Relaxed crystal structures

Bi2ThO4Te (P4/mmm), relaxed in r2SCAN:
{"group": "P4/mmm", "cell": {"a": 3.982, "c": 9.226}, "sites": [["Th", "1a", 0, 0, 0], ["Bi", "2h", 0.5, 0.5, 0.2846], ["O", "4i", 0, 0.5, 0.1503], ["Te", "1b", 0, 0, 0.5]]}

NaSr2AuO4 (P4/mmm), relaxed in r2SCAN:
{"group": "P4/mmm", "cell": {"a": 5.906, "c": 3.382}, "sites": [["Na", "1a", 0, 0, 0], ["Sr", "2e", 0, 0.5, 0.5], ["Au", "1c", 0.5, 0.5, 0], ["O", "4j", 0.2598, 0.2598, 0]]}

NaBa2AuO4 (P4/mmm), relaxed in r2SCAN:
{"group": "P4/mmm", "cell": {"a": 6.047, "c": 3.67}, "sites": [["Na", "1a", 0, 0, 0], ["Ba", "2e", 0, 0.5, 0.5], ["Au", "1c", 0.5, 0.5, 0], ["O", "4j", 0.2632, 0.2632, 0]]}

Ba2CdPtO4 (P4/mmm), relaxed in r2SCAN:
{"group": "P4/mmm", "cell": {"a": 5.977, "c": 3.749}, "sites": [["Cd", "1a", 0, 0, 0], ["Ba", "2e", 0, 0.5, 0.5], ["Pt", "1c", 0.5, 0.5, 0], ["O", "4j", 0.2563, 0.2563, 0]]}

LiBa2AuO4 (P4/mmm), relaxed in r2SCAN:
{"group": "P4/mmm", "cell": {"a": 5.856, "c": 3.733}, "sites": [["Li", "1a", 0, 0, 0], ["Ba", "2e", 0, 0.5, 0.5], ["Au", "1c", 0.5, 0.5, 0], ["O", "4j", 0.2546, 0.2546, 0]]}

Na2TlYO4 (P2/m), relaxed in r2SCAN:
{"group": "P2/m", "cell": {"a": 5.8, "b": 3.388, "c": 5.882, "beta": 109.66}, "sites": [["Tl", "1a", 0, 0, 0], ["Y", "1e", 0.5, 0.5, 0], ["Na", "1f", 0, 0.5, 0.5], ["Na", "1g", 0.5, 0, 0.5], ["O", "2m", 0.269, 0, 0.7792], ["O", "2n", 0.7585, 0.5, 0.776]]}
